Relaxed structures: Fm-3m Al(111) on R3m MoS2(0001)

9 cells of Al(111) on 7 of MoS2(0001), with [01-1] along [41-50]; the film is strained by −0.4% and −0.4% in the plane and +0.4% along its normal. The learned potential PET-MAD placed the film on the substrate, for up to three pairs of terminations. DFT then relaxed up to 6 Å on each side of the interface, with the rest of the substrate held and the rest of the film rigid, and the same atoms of each slab alone.

The interface (Al54Mo28S56), relaxed in r2SCAN+rVV10:
138
Lattice="-1.5888 8.2555 0 -6.3551 -5.5037 0 0 0 50.4" pbc="T T F"
S -6.357 -1.825 7.229
S -3.18 -1.825 7.229
S -4.768 0.927 7.229
S -1.591 0.926 7.229
S -6.357 3.678 7.229
S -3.18 3.678 7.229
S -1.591 6.43 7.229
Mo -4.769 -2.743 8.784
Mo -6.358 0.008 8.784
Mo -3.18 0.008 8.784
Mo -0.003 0.009 8.784
Mo -4.769 2.76 8.784
Mo -1.591 2.76 8.784
Mo -3.18 5.512 8.784
S -6.357 -1.824 10.338
S -3.18 -1.824 10.338
S -4.768 0.928 10.338
S -1.591 0.928 10.338
S -6.357 3.679 10.338
S -3.179 3.679 10.338
S -1.591 6.431 10.338
S -4.766 -2.752 13.373
S -6.355 0 13.373
S -3.178 0 13.373
S 0 0 13.373
S -4.766 2.752 13.373
S -1.589 2.752 13.373
S -3.178 5.504 13.373
Mo -6.355 -3.669 14.927
Mo -4.766 -0.917 14.927
Mo -1.589 -0.917 14.927
Mo -6.355 1.835 14.927
Mo -3.178 1.835 14.927
Mo -4.766 4.586 14.927
Mo -1.589 4.586 14.927
S -4.766 -2.752 16.482
S -6.355 0 16.482
S -3.178 0 16.482
S 0 0 16.482
S -4.766 2.752 16.482
S -1.589 2.752 16.482
S -3.178 5.504 16.482
S -6.355 -3.669 19.575
S -4.766 -0.917 19.575
S -1.589 -0.917 19.575
S -6.355 1.835 19.575
S -3.178 1.835 19.575
S -4.766 4.586 19.575
S -1.589 4.586 19.575
Mo -6.355 -1.835 21.13
Mo -3.178 -1.835 21.13
Mo -4.766 0.917 21.13
Mo -1.589 0.917 21.13
Mo -6.355 3.669 21.13
Mo -3.178 3.669 21.13
Mo -1.589 6.421 21.13
S -6.355 -3.669 22.685
S -4.766 -0.917 22.685
S -1.589 -0.917 22.685
S -6.355 1.835 22.685
S -3.178 1.835 22.685
S -4.766 4.586 22.685
S -1.589 4.586 22.685
S -6.349 -1.833 25.679
S -3.172 -1.834 25.682
S -4.761 0.913 25.684
S -1.582 0.915 25.679
S -6.344 3.672 25.683
S -3.175 3.67 25.68
S -1.588 6.425 25.683
Mo -4.76 -2.75 27.234
Mo -6.356 0 27.232
Mo -3.171 -0.003 27.235
Mo -4.759 2.746 27.234
Mo -7.934 2.757 27.233
Mo -1.584 2.751 27.227
Mo -3.175 5.503 27.235
S -6.361 -1.83 28.796
S -3.171 -1.835 28.799
S -4.772 0.904 28.804
S -1.574 0.923 28.793
S -6.332 3.67 28.804
S -3.171 3.657 28.797
S -1.587 6.437 28.804
Al -5.195 0.656 31.566
Al -5.786 3.418 31.589
Al -1.52 7.03 31.588
Al -0.476 1.552 31.743
Al -3.113 2.501 31.738
Al -0.966 4.309 31.733
Al -4.681 -2.096 31.756
Al -2.572 -0.276 31.761
Al -3.642 5.236 31.767
Al -6.269 1.915 34.02
Al -5.203 -3.613 34.075
Al -3.088 -1.763 34.081
Al -5.732 -0.838 34.063
Al -0.972 0.075 34.077
Al -3.634 0.993 34.07
Al -1.501 2.822 34.097
Al -4.155 3.74 34.071
Al -2.02 5.595 34.063
Al -6.254 -2.319 36.376
Al -4.136 -0.484 36.376
Al -6.784 0.433 36.376
Al -2.017 1.35 36.376
Al -4.665 2.268 36.376
Al -7.313 3.185 36.376
Al -2.547 4.102 36.376
Al -5.195 5.019 36.376
Al -3.077 6.854 36.376
Al -4.665 -2.013 38.682
Al -2.547 -0.179 38.682
Al -5.195 0.739 38.682
Al -0.429 1.656 38.682
Al -3.077 2.573 38.682
Al -5.724 3.491 38.682
Al -0.958 4.408 38.682
Al -3.606 5.325 38.682
Al -1.488 7.16 38.682
Al -5.192 -3.542 40.985
Al -3.074 -1.707 40.985
Al -5.722 -0.79 40.985
Al -0.955 0.127 40.985
Al -3.603 1.044 40.985
Al -6.251 1.962 40.985
Al -1.485 2.879 40.985
Al -4.133 3.796 40.985
Al -2.015 5.631 40.985
Al -6.254 -2.323 43.308
Al -4.136 -0.489 43.308
Al -6.784 0.428 43.308
Al -2.018 1.346 43.308
Al -4.665 2.263 43.308
Al -7.313 3.18 43.308
Al -2.547 4.098 43.308
Al -5.195 5.015 43.308
Al -3.077 6.849 43.308

The strained slab of Fm-3m Al(111) alone (Al54), relaxed in r2SCAN+rVV10:
54
Lattice="-1.5888 8.2555 0 -6.3551 -5.5037 0 0 0 25.6" pbc="T T F"
Al -4.696 -2.112 6.999
Al -2.577 -0.277 6.999
Al -5.225 0.64 6.999
Al -0.459 1.557 6.999
Al -3.107 2.474 6.999
Al -5.755 3.392 6.999
Al -0.989 4.309 6.999
Al -3.636 5.226 6.999
Al -1.518 7.061 6.999
Al -5.221 -3.629 9.348
Al -3.103 -1.795 9.348
Al -5.751 -0.877 9.348
Al -0.984 0.04 9.348
Al -3.632 0.957 9.348
Al -6.28 1.874 9.348
Al -1.514 2.792 9.348
Al -4.162 3.709 9.348
Al -2.043 5.543 9.348
Al -6.271 -2.383 11.647
Al -4.153 -0.548 11.647
Al -6.801 0.369 11.647
Al -2.034 1.286 11.647
Al -4.683 2.203 11.647
Al -7.33 3.121 11.647
Al -2.564 4.038 11.647
Al -5.212 4.955 11.647
Al -3.094 6.79 11.647
Al -4.683 -2.077 13.953
Al -2.564 -0.243 13.953
Al -5.212 0.675 13.953
Al -0.446 1.592 13.953
Al -3.094 2.509 13.953
Al -5.742 3.426 13.953
Al -0.975 4.344 13.953
Al -3.623 5.261 13.953
Al -1.505 7.096 13.953
Al -5.209 -3.606 16.255
Al -3.091 -1.772 16.255
Al -5.739 -0.854 16.255
Al -0.973 0.063 16.255
Al -3.62 0.98 16.255
Al -6.268 1.897 16.255
Al -1.502 2.815 16.255
Al -4.15 3.732 16.255
Al -2.032 5.567 16.255
Al -6.271 -2.388 18.578
Al -4.153 -0.553 18.578
Al -6.801 0.364 18.578
Al -2.035 1.282 18.578
Al -4.683 2.199 18.578
Al -7.33 3.116 18.578
Al -2.564 4.034 18.578
Al -5.212 4.951 18.578
Al -3.094 6.785 18.578
